MnCo3Ga2 (P-3m1)

The starting structure is a guess, made by putting other elements into another crystal's structure, and relaxing or resizing it with learned potentials.

VASP relaxed the cell in r2SCAN, with PBE PAW potentials (Mn_pv, Co, Ga_d), a 500 eV cutoff, Gaussian smearing of 0.1 eV. A copy was also relaxed with PBEsol (VASP) and the machine-learned potential MACE-MPA-0.

Computing times, on virtual CPUs of a shared Intel Xeon server
Method | k-points | One run
r2SCAN (VASP) | 9×9×3 | not given
r2SCAN (GPAW) | 9×9×3 | 8.6 min on 8 CPUs
PBEsol (VASP) | 9×9×3 | not given
MACE-MPA-0 | n/a | under 1 s on 1 CPU
PBEsol+DMFT (w2dynamics) | 10×10×4 | not given
One run is the wall time to compute the 12-atom cell from scratch, at fixed geometry with those k-points, plus any analysis of its bands, orbitals and charges, which differs between methods. DMFT's k-points and times are for primitive cells, which can have fewer atoms, and one run covers its bands and all the iterations of its loop.

r2SCAN tends to overstate a metal's moments. The formation energy's elemental references include antiferromagnetic fcc Mn. The spins were started parallel, and another order may lie lower. The k-mesh alone can make changes of about 3% in the density of states, so its trend here is hardly resolved.

{"space_group": "P-3m1 (No. 164)", "abc_angstrom": [4.027, 4.027, 9.897], "angles": [90, 90, 120], "sites": [["Mn", "2d", 0.3333, 0.6667, 0.1646], ["Co", "2c", 0, 0, 0.2547], ["Co", "2d", 0.3333, 0.6667, 0.4199], ["Co", "2d", 0.6667, 0.3333, 0.0832], ["Ga", "1a", 0, 0, 0], ["Ga", "1b", 0, 0, 0.5], ["Ga", "2d", 0.6667, 0.3333, 0.3264]]}

Method | Formation energy (eV/atom) | Spin moment per atom (μB) | Volume per atom (Å³) | Bulk modulus (GPa)
r2SCAN | −0.253 | 0.82 | 11.58 | n/a
PBEsol | −0.280 | 0.72 | 11.30 | n/a
MACE-MPA-0 | −0.270 | n/a | 11.92 | 173

It has no band gap in r2SCAN, and the states at the Fermi level are mainly Co d. Dynamical mean-field theory (PBEsol+DMFT in w2dynamics; U = 7.3 eV and J = 0.88 eV on Co d; U = 6 eV and J = 0.76 eV on Mn d) describes the paramagnet at 600 K. Such results depend on U and J. The paramagnet is a bad metal, in which d electrons of Mn scatter too strongly to form quasiparticles, so it has no mass enhancement. It has unscreened d moments of up to 3.4 μB.

At 0 K, MACE-MPA-0 finds no imaginary vibration in a supercell of 48 atoms.